Relaxed crystal structures

MoS2 (R3m), relaxed in HSE06+D3:
{"group": "R3m", "cell": {"a": 3.115, "c": 17.754}, "sites": [["Mo", "3a", 0, 0, 0], ["S", "3a", 0, 0, 0.2462], ["S", "3a", 0, 0, 0.4206]]}

MoSeS (P-6m2), relaxed in HSE06+D3:
{"group": "P-6m2", "cell": {"a": 3.169, "c": 13.413}, "sites": [["Mo", "1a", 0, 0, 0], ["S", "2h", "1/3", "2/3", 0.1143], ["Mo", "1b", 0, 0, 0.5], ["Se", "2h", "1/3", "2/3", 0.3747]]}

MoS3 (P-1), relaxed in HSE06+D3:
{"group": "P-1", "cell": {"a": 6.545, "b": 7.161, "c": 7.381, "alpha": 81.78, "beta": 66.66, "gamma": 83.67}, "sites": [["Mo", "2i", 0.1382, 0.1102, 0.369], ["Mo", "2i", 0.2644, 0.8675, 0.686], ["S", "2i", 0.0169, 0.1319, 0.7133], ["S", "2i", 0.077, 0.283, 0.0909], ["S", "2i", 0.0982, 0.6046, 0.6495], ["S", "2i", 0.3655, 0.7152, 0.9495], ["S", "2i", 0.4087, 0.3468, 0.3191], ["S", "2i", 0.4629, 0.8975, 0.328]]}
